Relaxed point defects in Cd2TaN3 (Cmc21)

Each is one defect in a periodic cell, named by the atoms that it adds and removes. Nearby atoms may have rearranged, and its site needn't be the most stable one. Unless it was free, the lattice is the bulk crystal's, which may come from another functional.

One interstitial N atom (Cd24N37Ta12, charge +2, atomic moments summing to 0.7 μB), loosely relaxed in r2SCAN:
73
Lattice="-10.5161 0 0 -5.2581 9.232 0 0 0 -11.402" pbc="T T T"
Ta -5.358 0.937 -11.37
Cd -8.774 1.007 -11.397
Cd -6.997 4.076 -11.364
Cd -8.811 7.12 -11.382
Cd -12.305 7.229 -11.377
Cd -1.371 0.854 -11.285
Cd -3.377 4.611 -11.211
N -10.53 3.895 -9.454
N -5.34 0.807 -9.438
N -5.313 6.965 -9.447
N -9.012 1.138 -9.166
N -1.626 1.155 -9.118
N -6.813 4.197 -9.13
N -3.692 4.244 -9.051
N -12.127 7.295 -9.13
N -9.017 7.28 -9.141
Ta -10.546 2.11 -8.581
Ta -5.287 5.186 -8.551
Ta -10.562 8.227 -8.562
Cd -7.095 2.086 -8.498
Cd -3.549 2.1 -8.493
Cd -8.756 5.143 -8.535
Cd -12.226 5.165 -8.471
Cd -14.076 8.231 -8.528
Cd -7.079 8.21 -8.524
N -10.509 2.286 -6.613
N -5.308 5.354 -6.576
N -10.542 8.422 -6.591
N -6.836 1.939 -6.271
N -8.964 5.018 -6.292
N -14.268 8.099 -6.287
N -6.861 8.067 -6.287
N -3.716 1.956 -6.228
N -12.068 5.048 -6.239
Cd -1.714 0.98 -5.805
Cd -3.524 4.16 -5.751
Cd -8.782 1 -5.687
Ta -5.291 0.975 -5.724
Ta -10.514 4.069 -5.719
Cd -7.04 4.082 -5.67
Ta -5.3 7.14 -5.706
Cd -12.32 7.193 -5.688
Cd -8.802 7.153 -5.677
N -5.267 0.808 -3.73
N -10.501 3.874 -3.74
N -5.284 6.949 -3.72
N -1.484 1.077 -3.524
N -8.937 1.135 -3.428
Cd -3.398 2.089 -3.406
N -6.805 4.208 -3.415
N -3.691 4.228 -3.435
N -12.102 7.323 -3.436
N -9.007 7.277 -3.417
Ta -10.498 2.082 -2.9
Cd -7.011 2.073 -2.878
Cd -12.25 5.162 -2.895
Ta -5.254 5.162 -2.862
Ta -10.545 8.246 -2.864
Cd -7.053 8.206 -2.869
Cd -8.755 5.14 -2.845
Cd -14.06 8.221 -2.846
N -3.449 1.554 -1.031
N -10.517 2.287 -0.908
N -5.264 5.337 -0.864
N -10.549 8.429 -0.857
N -6.817 1.901 -0.59
N -8.917 4.978 -0.588
N -11.981 5.12 -0.647
N -14.278 8.102 -0.579
N -6.891 8.063 -0.607
N -3.829 2.404 -0.257
Ta -10.498 4.079 -0.03
Ta -5.315 7.135 -0.02

One interstitial N atom (Cd24N37Ta12, charge -2, atomic moments summing to 0.8 μB), loosely relaxed in r2SCAN:
73
Lattice="-10.5161 0 0 -5.2581 9.232 0 0 0 -11.402" pbc="T T T"
Cd -3.438 3.911 -11.353
Cd -8.88 7.036 -11.401
Cd -12.364 7.141 -11.392
Ta -10.652 3.934 -11.31
N -11.674 2.294 -10.374
N -5.268 0.878 -9.464
N -5.268 6.984 -9.471
N -10.333 4.141 -9.29
N -8.993 1.172 -9.179
N -6.751 4.226 -9.159
N -12.088 7.386 -9.161
N -8.968 7.376 -9.172
N -3.665 4.269 -9.127
Ta -10.568 2.203 -8.713
Cd -7.065 2.098 -8.575
Cd -12.208 5.21 -8.582
Ta -5.227 5.2 -8.578
Cd -14.045 8.288 -8.57
Ta -10.519 8.32 -8.598
Cd -3.543 2.134 -8.53
Cd -8.628 5.26 -8.507
Cd -7.003 8.153 -8.502
N -1.654 1.07 -8.326
N -10.429 2.432 -6.61
N -5.244 5.364 -6.593
N -10.516 8.488 -6.617
N -6.828 1.996 -6.321
N -12.068 5.121 -6.327
N -8.887 5.128 -6.275
N -14.243 8.125 -6.319
N -3.762 2.026 -6.199
N -6.829 8.066 -6.197
Cd -1.721 1.079 -5.874
Cd -8.8 1.066 -5.815
Ta -10.48 4.179 -5.775
Ta -5.297 1.033 -5.714
Cd -7.008 4.117 -5.673
Cd -3.446 4.156 -5.698
Ta -5.253 7.14 -5.706
Cd -12.291 7.228 -5.704
Cd -8.811 7.232 -5.645
N -10.502 3.946 -3.81
N -5.319 0.788 -3.738
N -5.236 6.939 -3.722
N -8.915 1.103 -3.574
N -1.57 1.118 -3.552
N -6.806 4.22 -3.418
N -3.68 4.222 -3.437
N -12.1 7.266 -3.447
N -9.002 7.265 -3.397
Ta -10.474 2.099 -3.054
Cd -3.49 2.054 -2.964
Cd -7.031 8.227 -2.958
Ta -5.235 5.153 -2.851
Cd -14.023 8.25 -2.863
Ta -10.558 8.235 -2.869
Cd -7.055 2.073 -2.844
Cd -12.234 5.12 -2.8
Cd -8.78 5.113 -2.757
N -10.328 2.369 -1.182
N -5.224 5.299 -0.867
N -10.597 8.384 -0.886
N -3.809 1.865 -0.734
N -6.912 7.931 -0.683
N -6.886 1.92 -0.602
N -12.112 5.018 -0.551
N -14.292 8.103 -0.624
N -9.037 4.906 -0.536
Cd -1.856 0.78 -0.219
Ta -5.333 0.962 -0.062
Ta -5.298 7.098 -0.058
Cd -8.894 1.049 -0.038
Cd -7.068 4.065 -0.003

One interstitial Cd atom (Cd25N36Ta12, charge +2), loosely relaxed in r2SCAN:
73
Lattice="-10.5161 0 0 -5.2581 9.232 0 0 0 -11.402" pbc="T T T"
Cd -8.652 0.941 -11.394
Cd -8.755 7.176 -11.378
Cd -6.98 4.064 -11.349
Cd -2.377 3.243 -10.251
N -10.507 3.888 -9.483
N -5.271 0.81 -9.441
N -5.254 6.91 -9.449
N -8.986 1.118 -9.162
N -1.622 1.224 -9.193
N -12.077 7.316 -9.186
N -6.795 4.18 -9.113
N -8.958 7.306 -9.139
N -3.648 4.162 -8.81
Ta -10.509 2.099 -8.592
Cd -8.73 5.173 -8.559
Cd -14.039 8.215 -8.572
Ta -10.522 8.246 -8.578
Cd -7.008 8.248 -8.597
Cd -7.054 2.047 -8.533
Ta -5.256 5.148 -8.525
Cd -12.259 5.345 -8.299
Cd -3.672 1.856 -8.236
N -10.506 2.29 -6.622
N -5.319 5.373 -6.553
N -10.526 8.43 -6.594
N -6.839 8.152 -6.356
N -6.807 1.926 -6.288
N -8.985 5.047 -6.326
N -14.219 8.102 -6.333
N -3.692 1.933 -6.061
N -12.081 5.057 -6.123
Cd -7.071 4.063 -5.76
Ta -5.29 7.192 -5.775
Cd -8.759 1 -5.709
Ta -5.294 0.957 -5.661
Cd -1.681 1.013 -5.656
Ta -10.495 4.065 -5.717
Cd -3.544 4.122 -5.706
Cd -8.754 7.184 -5.718
Cd -12.293 7.245 -5.633
N -5.303 7.012 -3.802
N -5.325 0.789 -3.681
N -10.432 3.855 -3.74
N -8.933 1.102 -3.46
N -6.856 4.201 -3.528
N -8.99 7.306 -3.463
N -1.514 1.122 -3.396
N -3.725 4.214 -3.375
N -12.101 7.297 -3.38
Cd -3.499 1.972 -2.989
Cd -12.159 5.143 -3.042
Ta -5.353 5.212 -2.994
Ta -10.454 2.071 -2.871
Cd -8.73 5.185 -2.866
Cd -7.047 8.205 -2.872
Cd -7.04 2.095 -2.828
Cd -14.058 8.21 -2.834
Ta -10.53 8.237 -2.83
Cd -3.574 4.206 -0.985
N -5.411 5.383 -1.007
N -10.381 2.255 -0.882
N -10.478 8.451 -0.848
N -6.74 1.946 -0.589
N -3.588 1.988 -0.559
N -12.021 4.928 -0.612
N -8.866 5.057 -0.621
N -14.199 8.038 -0.588
N -6.802 8.038 -0.615
Cd -1.614 0.887 -0.158
Ta -10.38 4.061 -0.074
Ta -5.187 1.018 -0.013
Cd -12.244 7.104 -0.018
Ta -5.254 7.105 -0.031

One interstitial Ta atom (Cd24N36Ta13, charge +5), loosely relaxed in r2SCAN:
73
Lattice="-10.5161 0 0 -5.2581 9.232 0 0 0 -11.402" pbc="T T T"
Cd -8.6 0.908 -11.392
Cd -6.997 4.116 -11.392
Cd -8.748 7.232 -11.37
Ta -5.163 1.066 -11.324
Ta -2.349 3.174 -10.196
N -5.246 6.878 -9.457
N -5.375 0.795 -9.392
N -10.652 3.781 -9.447
N -9.034 1.084 -9.181
N -1.741 1.46 -9.236
N -12.079 7.266 -9.19
N -6.763 4.182 -9.142
N -8.947 7.345 -9.137
N -3.534 4.065 -9.02
Cd -7.002 8.298 -8.661
Ta -5.209 5.115 -8.606
Cd -14.019 8.187 -8.57
Ta -10.547 8.223 -8.561
Ta -10.514 2.057 -8.521
Cd -7.134 2.064 -8.511
Cd -8.603 5.271 -8.504
Cd -12.082 5.349 -8.236
Cd -3.773 1.758 -8.142
N -5.285 5.338 -6.663
N -10.493 2.266 -6.567
N -10.541 8.415 -6.582
N -6.828 8.15 -6.427
N -6.802 1.927 -6.295
N -8.969 5.038 -6.331
N -14.218 8.097 -6.34
N -12.074 5.054 -6.074
N -3.683 1.911 -5.99
Cd -3.553 4.126 -5.787
Ta -5.286 7.171 -5.84
Cd -8.73 0.978 -5.684
Ta -10.466 4.057 -5.698
Cd -7.05 4.057 -5.741
Cd -8.748 7.195 -5.71
Ta -5.328 0.934 -5.643
Cd -1.632 0.962 -5.625
Cd -12.299 7.279 -5.61
N -5.308 7 -3.868
N -5.37 0.794 -3.659
N -10.438 3.878 -3.716
N -8.923 1.112 -3.451
N -6.891 4.216 -3.518
N -9.017 7.334 -3.46
N -3.755 4.199 -3.405
N -1.517 1.109 -3.291
Cd -3.499 1.996 -3.343
Cd -12.235 5.152 -3.312
N -12.114 7.296 -3.316
Ta -5.388 5.227 -3.013
Ta -10.422 2.09 -2.866
Cd -8.757 5.217 -2.853
Cd -7.043 8.134 -2.907
Cd -7.043 2.111 -2.787
Cd -14.088 8.212 -2.842
Ta -10.543 8.254 -2.787
Cd -3.564 4.217 -1.126
N -5.416 5.401 -1.03
N -10.313 2.266 -0.873
N -10.455 8.533 -0.798
Cd -1.635 0.928 -0.563
N -8.917 5.125 -0.594
N -14.168 8.017 -0.594
N -6.789 8.065 -0.602
N -6.684 1.983 -0.542
N -12.169 4.65 -0.16
N -3.478 2.181 -0.098
Ta -10.333 4.026 -0.014
Cd -12.241 7.083 -0.009
Ta -5.243 7.115 -0.046

N in place of one Cd atom (Cd23N37Ta12, charge +1), loosely relaxed in r2SCAN:
72
Lattice="-10.5161 0 0 -5.2581 9.232 0 0 0 -11.402" pbc="T T T"
Cd -1.65 1.015 -11.395
Cd -7.122 3.996 -11.399
Cd -11.95 7.069 -11.324
N -10.528 3.857 -9.49
N -5.306 6.953 -9.504
N -5.249 0.792 -9.445
N -1.564 1.1 -9.156
N -6.835 4.207 -9.17
N -3.729 4.193 -9.159
N -8.992 7.271 -9.183
N -8.987 1.066 -9.123
N -12.129 7.294 -9.144
Cd -7.052 2.03 -8.66
Ta -10.515 2.06 -8.613
Cd -3.498 2.051 -8.555
Cd -12.288 5.107 -8.571
Cd -8.79 5.123 -8.56
Ta -5.281 5.138 -8.603
Ta -10.53 8.244 -8.596
Cd -14.038 8.226 -8.471
Cd -7.069 8.221 -8.542
N -10.54 2.266 -6.626
N -5.273 5.332 -6.625
N -10.508 8.414 -6.62
N -6.803 1.945 -6.367
N -3.701 1.927 -6.307
N -12.097 5.001 -6.326
N -8.97 5.003 -6.313
N -6.816 8.079 -6.307
N -14.219 8.08 -6.215
Ta -5.27 0.985 -5.761
Cd -8.758 1.068 -5.787
Ta -10.537 4.052 -5.761
Cd -1.761 0.998 -5.715
Cd -7.03 4.056 -5.703
Cd -3.519 4.067 -5.714
Cd -12.225 7.125 -5.747
Cd -8.763 7.14 -5.715
Ta -5.283 7.107 -5.738
N -5.29 0.788 -3.779
N -10.541 3.879 -3.782
N -5.289 6.952 -3.739
N -8.965 1.142 -3.489
N -1.574 1.12 -3.465
N -3.736 4.197 -3.456
N -8.974 7.281 -3.463
N -6.826 4.218 -3.433
N -12.075 7.235 -3.445
Cd -13.982 8.246 -3.293
Cd -3.528 2.045 -2.862
Ta -10.536 2.091 -2.914
Cd -12.295 5.092 -2.855
Cd -8.788 5.131 -2.876
Ta -5.269 5.159 -2.878
Ta -10.526 8.239 -2.91
Cd -7.048 8.228 -2.893
Cd -7.053 2.053 -2.812
N -10.58 2.319 -0.969
N -5.162 5.436 -0.882
N -10.481 8.417 -0.929
N -6.602 2.01 -0.652
N -3.578 1.885 -0.61
N -12.116 5.028 -0.6
N -8.975 5.032 -0.621
N -6.74 8.044 -0.604
N -14.258 8.721 -0.314
N -8.738 0.577 -0.055
Ta -10.53 4.045 -0.065
Ta -5.176 0.987 -0.04
Cd -3.511 4.019 -0.001
Cd -8.723 7.148 -0.015
Ta -5.224 7.153 -0.014

N in place of one Cd atom (Cd23N37Ta12, charge +3), loosely relaxed in r2SCAN:
72
Lattice="-10.5161 0 0 -5.2581 9.232 0 0 0 -11.402" pbc="T T T"
Ta -5.428 0.925 -11.363
Ta -5.197 7.417 -11.355
N -8.396 0.598 -10.95
N -8.827 0.956 -9.662
N -5.139 0.743 -9.451
N -10.485 3.801 -9.521
N -5.326 6.997 -9.467
N -1.552 1.181 -9.271
N -6.778 4.159 -9.236
N -3.69 4.248 -9.159
N -8.945 7.214 -9.157
N -12.063 7.29 -9.18
Ta -10.434 1.99 -8.817
Cd -6.956 2.043 -8.61
Cd -12.229 5.113 -8.588
Ta -5.26 5.167 -8.614
Ta -10.477 8.186 -8.571
Cd -7.078 8.28 -8.552
Cd -3.466 2.121 -8.525
Cd -8.732 5.081 -8.549
Cd -13.99 8.104 -8.486
N -10.422 2.197 -6.852
N -5.266 5.331 -6.637
N -10.487 8.395 -6.597
N -6.815 1.919 -6.372
N -12.028 4.962 -6.356
N -3.695 1.924 -6.298
N -8.92 4.982 -6.305
N -14.18 8.059 -6.29
N -6.783 8.106 -6.329
Ta -5.26 0.966 -5.757
Ta -10.478 3.976 -5.846
Ta -5.256 7.126 -5.759
Cd -8.765 0.994 -5.744
Cd -1.72 1.018 -5.741
Cd -6.974 4.062 -5.674
Cd -3.48 4.083 -5.706
Cd -12.211 7.087 -5.703
Cd -8.717 7.136 -5.714
N -10.52 3.828 -3.861
N -5.328 0.811 -3.757
N -5.265 6.996 -3.759
N -9.001 1.108 -3.467
N -1.623 1.148 -3.48
N -8.961 7.315 -3.456
N -3.702 4.272 -3.444
N -12.053 7.26 -3.418
N -6.787 4.221 -3.335
Cd -13.962 8.243 -3.055
Cd -7.103 2.082 -3.026
Ta -10.572 2.086 -2.907
Cd -3.567 2.103 -2.912
Cd -12.229 5.095 -2.88
Cd -8.803 5.144 -2.947
Cd -7.022 8.245 -2.862
Ta -10.507 8.254 -2.879
Ta -5.222 5.24 -2.844
N -10.687 2.347 -0.967
N -5.114 5.652 -0.872
N -10.472 8.441 -0.87
N -4.083 2.067 -0.663
N -8.943 5.019 -0.688
N -12.1 5.064 -0.605
N -6.793 8.207 -0.538
Cd -1.937 1.164 -0.113
N -7.412 1.282 -0.087
Ta -10.523 4.073 -0.106
N -14.146 8.746 -0.133
Cd -3.523 4.148 -0.007
Cd -6.972 4.401 -0.021
Cd -12.154 7.143 -0.004
Cd -8.727 7.154 -0.008

N in place of one Cd atom (Cd23N37Ta12, charge -1), loosely relaxed in r2SCAN:
72
Lattice="-10.5161 0 0 -5.2581 9.232 0 0 0 -11.402" pbc="T T T"
Cd -1.679 0.97 -11.4
N -14.688 9.14 -11.303
N -9.034 0.961 -11.206
N -5.178 6.937 -9.575
N -5.231 0.794 -9.466
N -10.481 3.836 -9.488
N -12.067 7.304 -9.312
N -1.487 1.054 -9.152
N -6.771 4.222 -9.193
N -3.669 4.165 -9.176
N -8.93 7.272 -9.214
N -8.918 1.14 -8.753
Cd -12.232 5.162 -8.654
Ta -10.503 8.224 -8.664
Cd -3.437 2.019 -8.598
Cd -6.961 2.072 -8.596
Cd -8.743 5.118 -8.608
Ta -5.205 5.15 -8.641
Cd -6.969 8.159 -8.583
Ta -10.499 2.083 -8.508
Cd -13.953 8.217 -8.539
N -5.239 5.313 -6.656
N -10.536 8.401 -6.679
N -10.598 2.287 -6.526
N -12.088 5.042 -6.372
N -8.945 4.988 -6.356
N -6.825 1.928 -6.289
N -3.725 1.926 -6.345
N -6.816 8.049 -6.325
N -14.229 8.051 -6.306
Ta -5.274 0.957 -5.775
Ta -10.538 4.091 -5.763
Cd -8.784 7.137 -5.76
Ta -5.26 7.088 -5.758
Cd -8.783 0.98 -5.709
Cd -1.804 0.961 -5.735
Cd -7.006 4.064 -5.714
Cd -3.478 4.059 -5.728
Cd -12.281 7.157 -5.709
N -5.26 0.772 -3.796
N -10.506 3.881 -3.794
N -5.249 6.901 -3.781
N -1.594 1.114 -3.501
N -6.789 4.153 -3.451
N -3.684 4.184 -3.461
N -12.053 7.262 -3.485
N -8.934 7.256 -3.496
N -9.003 0.99 -3.411
Cd -3.526 2.036 -2.853
Ta -10.544 2.069 -2.948
Cd -8.736 5.112 -2.89
Ta -5.243 5.127 -2.889
Ta -10.493 8.217 -2.93
Cd -6.986 8.2 -2.942
Cd -7.096 1.985 -2.826
Cd -12.25 5.116 -2.839
Cd -13.989 8.107 -2.629
N -10.703 2.366 -1.038
N -10.52 8.379 -0.953
N -5.244 5.346 -0.896
N -6.615 1.987 -0.668
N -6.722 8.007 -0.669
N -3.595 1.873 -0.606
N -8.954 4.996 -0.647
N -12.077 5.071 -0.572
Cd -12.464 7.243 -0.194
Ta -5.201 0.952 -0.073
Ta -10.535 4.057 -0.074
Cd -8.767 7.137 -0.069
Ta -5.148 7.153 -0.121
Cd -7.055 4.016 -0.038
Cd -3.484 4.033 -0.048

N in place of one Cd atom (Cd23N37Ta12, charge -3), loosely relaxed in r2SCAN:
72
Lattice="-10.5161 0 0 -5.2581 9.232 0 0 0 -11.402" pbc="T T T"
N -14.557 9.033 -11.378
N -8.902 0.861 -11.159
N -5.171 6.899 -9.551
N -5.242 0.788 -9.471
N -10.447 3.797 -9.485
N -6.785 4.182 -9.222
N -3.656 4.162 -9.194
N -12.007 7.259 -9.163
N -8.924 7.252 -9.182
N -1.501 1.057 -9.135
Ta -5.216 5.137 -8.666
Cd -6.929 8.126 -8.676
N -8.947 1.074 -8.561
Cd -6.996 2.036 -8.644
Cd -3.455 2.021 -8.618
Cd -12.211 5.11 -8.647
Cd -8.728 5.099 -8.606
Cd -13.973 8.134 -8.587
Ta -10.472 8.226 -8.611
Ta -10.514 2.063 -8.473
N -5.269 5.293 -6.68
N -10.49 8.427 -6.624
N -10.681 2.335 -6.499
N -3.722 1.962 -6.353
N -8.952 4.995 -6.35
N -12.105 5.091 -6.357
N -6.843 8.068 -6.4
N -6.806 1.932 -6.304
N -14.236 8.031 -6.301
Cd -8.793 0.98 -5.809
Ta -5.256 0.987 -5.754
Ta -5.3 7.089 -5.821
Cd -1.837 0.938 -5.741
Ta -10.566 4.126 -5.748
Cd -7.019 4.054 -5.715
Cd -3.489 4.095 -5.744
Cd -8.756 7.14 -5.723
Cd -12.282 7.208 -5.693
N -5.381 6.872 -3.879
N -5.235 0.803 -3.774
N -10.559 3.921 -3.788
N -8.993 1.062 -3.513
N -1.611 1.091 -3.522
N -6.806 4.135 -3.458
N -3.681 4.209 -3.484
N -12.089 7.337 -3.466
N -8.944 7.268 -3.469
Ta -10.562 2.071 -2.997
Cd -8.746 5.114 -2.9
Ta -5.264 5.148 -2.935
Ta -10.505 8.243 -2.908
Cd -7.109 1.972 -2.823
Cd -3.504 2.071 -2.827
Cd -12.282 5.201 -2.811
Cd -6.977 8.202 -2.819
Cd -14.116 8.172 -2.605
N -10.697 2.344 -1.098
N -5.235 5.372 -0.962
N -10.524 8.386 -0.935
N -6.549 2.027 -0.7
N -8.926 4.967 -0.664
N -3.564 1.908 -0.581
N -11.999 5.019 -0.584
N -6.803 8.026 -0.553
Ta -5.103 7.203 -0.202
Ta -5.173 0.968 -0.078
Ta -10.48 3.99 -0.086
Cd -6.996 4.054 -0.069
Cd -3.459 4.09 -0.065
Cd -12.531 7.181 -0.072
Cd -1.629 0.974 -0.004
Cd -8.794 7.108 -0.045

N in place of one Cd atom (Cd23N37Ta12, charge +2, atomic moments summing to 0.7 μB), loosely relaxed in r2SCAN:
72
Lattice="-10.5161 0 0 -5.2581 9.232 0 0 0 -11.402" pbc="T T T"
Ta -5.42 0.887 -11.357
Ta -5.171 7.413 -11.373
N -8.451 0.681 -11.066
N -8.845 1.015 -9.737
N -10.486 3.814 -9.522
N -5.289 6.993 -9.47
N -5.143 0.733 -9.435
N -1.543 1.179 -9.27
N -6.766 4.152 -9.231
N -3.685 4.236 -9.158
N -12.043 7.286 -9.151
N -8.924 7.214 -9.145
Ta -10.422 1.998 -8.838
Cd -6.973 2.022 -8.623
Cd -12.233 5.121 -8.592
Ta -5.25 5.171 -8.616
Ta -10.463 8.181 -8.555
Cd -7.039 8.271 -8.567
Cd -3.464 2.109 -8.526
Cd -8.716 5.079 -8.545
Cd -13.968 8.192 -8.523
N -10.401 2.2 -6.849
N -5.264 5.333 -6.634
N -10.486 8.398 -6.575
N -6.81 1.911 -6.382
N -12.024 4.966 -6.357
N -3.696 1.923 -6.29
N -8.905 4.976 -6.3
N -14.184 8.071 -6.314
N -6.781 8.104 -6.333
Ta -10.472 3.975 -5.852
Cd -1.707 1.021 -5.76
Ta -5.248 7.13 -5.763
Cd -8.754 1 -5.713
Ta -5.263 0.967 -5.74
Cd -3.474 4.083 -5.706
Cd -12.231 7.094 -5.701
Cd -8.712 7.133 -5.716
Cd -6.965 4.035 -5.645
N -10.532 3.836 -3.868
N -5.265 6.991 -3.762
N -5.351 0.811 -3.739
N -9.012 1.118 -3.451
N -1.637 1.144 -3.498
N -8.968 7.307 -3.462
N -3.701 4.27 -3.444
N -12.075 7.272 -3.416
N -6.786 4.185 -3.32
Cd -13.983 8.258 -2.975
Ta -10.594 2.092 -2.916
Cd -3.58 2.098 -2.903
Cd -12.235 5.108 -2.864
Cd -8.797 5.136 -2.947
Ta -10.515 8.246 -2.875
Cd -7.029 8.244 -2.853
Cd -7.124 2.048 -2.831
Ta -5.229 5.232 -2.847
N -10.732 2.374 -0.989
N -5.119 5.635 -0.881
N -10.459 8.404 -0.871
N -4.072 2.06 -0.66
N -8.944 5.012 -0.69
N -12.1 5.101 -0.587
N -6.784 8.205 -0.543
N -7.353 1.318 -0.18
N -14.11 8.689 -0.176
Cd -1.946 1.153 -0.114
Ta -10.536 4.084 -0.107
Cd -3.522 4.139 -0.014
Cd -6.992 4.317 -0.021
Cd -8.712 7.142 -0.001
Cd -12.251 7.195 -0.002

N in place of one Cd atom (Cd23N37Ta12, charge -2, atomic moments summing to 0.6 μB), loosely relaxed in r2SCAN:
72
Lattice="-10.5161 0 0 -5.2581 9.232 0 0 0 -11.402" pbc="T T T"
Cd -1.619 0.959 -11.4
N -14.568 9.01 -11.363
N -8.906 0.853 -11.192
N -5.188 6.916 -9.554
N -5.246 0.794 -9.472
N -10.466 3.816 -9.486
N -12.049 7.283 -9.265
N -6.782 4.199 -9.204
N -3.668 4.164 -9.189
N -8.941 7.263 -9.196
N -1.503 1.05 -9.141
Cd -12.226 5.136 -8.658
Ta -5.216 5.143 -8.65
N -8.948 1.099 -8.62
Cd -6.995 2.05 -8.624
Cd -3.451 2.019 -8.611
Cd -8.739 5.107 -8.608
Cd -6.961 8.141 -8.623
Cd -13.974 8.167 -8.565
Ta -10.503 8.227 -8.646
Ta -10.516 2.07 -8.487
N -5.253 5.309 -6.665
N -10.527 8.415 -6.662
N -10.654 2.313 -6.508
N -3.731 1.946 -6.352
N -8.954 4.99 -6.355
N -12.099 5.068 -6.372
N -6.828 8.055 -6.356
N -6.821 1.937 -6.295
N -14.234 8.043 -6.301
Cd -8.796 0.985 -5.761
Ta -5.272 0.974 -5.77
Ta -10.558 4.109 -5.756
Ta -5.276 7.091 -5.778
Cd -1.831 0.947 -5.733
Cd -7.014 4.068 -5.71
Cd -3.486 4.079 -5.735
Cd -8.778 7.14 -5.749
Cd -12.284 7.182 -5.706
N -5.249 0.79 -3.791
N -10.531 3.902 -3.789
N -5.288 6.906 -3.812
N -8.999 1.021 -3.458
N -1.6 1.105 -3.507
N -6.793 4.162 -3.451
N -3.681 4.198 -3.47
N -12.062 7.293 -3.484
N -8.94 7.266 -3.489
Ta -10.552 2.072 -2.968
Cd -8.742 5.119 -2.892
Ta -5.245 5.146 -2.9
Ta -10.498 8.234 -2.925
Cd -6.988 8.202 -2.881
Cd -7.107 1.988 -2.828
Cd -3.516 2.053 -2.837
Cd -12.263 5.154 -2.823
Cd -14.026 8.135 -2.618
N -10.699 2.366 -1.066
N -5.219 5.365 -0.922
N -10.529 8.385 -0.949
N -6.548 2.033 -0.699
N -8.948 4.985 -0.652
N -3.553 1.868 -0.589
N -12.052 5.061 -0.565
N -6.78 8.003 -0.618
Cd -12.479 7.234 -0.157
Ta -5.177 0.964 -0.079
Ta -10.516 4.033 -0.075
Cd -7.024 4.049 -0.056
Cd -3.476 4.043 -0.062
Cd -8.787 7.124 -0.054
Ta -5.134 7.2 -0.14

N in place of one Ta atom (Cd24N37Ta11, charge +2, atomic moments summing to 1.4 μB), loosely relaxed in r2SCAN:
72
Lattice="-10.5161 0 0 -5.2581 9.232 0 0 0 -11.402" pbc="T T T"
N -10.519 3.258 -9.498
N -5.257 6.963 -9.464
N -5.264 0.859 -9.423
N -9.358 1.307 -9.178
N -1.169 1.301 -9.201
N -10.519 1.921 -9.249
N -6.825 4.224 -9.174
N -3.688 4.221 -9.176
N -12.109 7.376 -9.171
N -8.932 7.358 -9.17
Cd -7.095 2.127 -8.571
Cd -3.419 2.127 -8.569
Ta -5.256 5.167 -8.602
Cd -14.09 8.283 -8.577
Ta -10.515 8.286 -8.592
Cd -6.95 8.276 -8.578
Cd -8.674 5.245 -8.508
Cd -12.371 5.26 -8.508
N -5.252 5.341 -6.63
N -10.515 8.423 -6.613
N -6.821 1.93 -6.37
N -3.692 1.922 -6.371
N -14.216 8.089 -6.354
N -6.821 8.087 -6.355
N -12.089 5.026 -6.34
N -8.943 5.021 -6.336
N -10.512 2.236 -6.202
Ta -5.261 0.987 -5.778
Ta -5.262 7.141 -5.776
Cd -8.737 0.99 -5.74
Cd -1.773 0.987 -5.737
Ta -10.52 4.134 -5.682
Cd -7.019 4.065 -5.704
Cd -3.495 4.063 -5.702
Cd -12.28 7.17 -5.692
Cd -8.756 7.169 -5.693
N -5.26 0.812 -3.79
N -5.26 6.967 -3.792
N -10.519 3.972 -3.716
N -8.95 1.14 -3.452
N -1.561 1.139 -3.454
N -6.815 4.223 -3.454
N -3.694 4.217 -3.451
N -12.069 7.295 -3.439
N -8.962 7.29 -3.437
Ta -10.512 2.113 -2.968
Cd -6.994 2.076 -2.879
Cd -3.517 2.072 -2.881
Ta -5.252 5.181 -2.909
Cd -14.027 8.218 -2.891
Cd -7.005 8.215 -2.885
Ta -10.513 8.264 -2.889
Cd -12.295 5.17 -2.796
Cd -8.733 5.168 -2.803
N -10.514 2.253 -0.974
N -5.253 5.38 -0.923
N -10.516 8.455 -0.898
N -6.813 1.968 -0.587
N -3.71 1.961 -0.593
N -14.211 8.107 -0.603
N -6.824 8.108 -0.596
N -12.052 4.99 -0.493
N -8.977 4.985 -0.506
Cd -8.74 1.01 -0.192
Cd -1.782 1.011 -0.188
Ta -5.265 1.003 -0.017
Ta -10.516 3.967 -0.035
Cd -6.985 4.111 -0.024
Cd -3.529 4.106 -0.026
Cd -12.259 7.168 -0.026
Cd -8.779 7.167 -0.026
Ta -5.26 7.155 -0.045
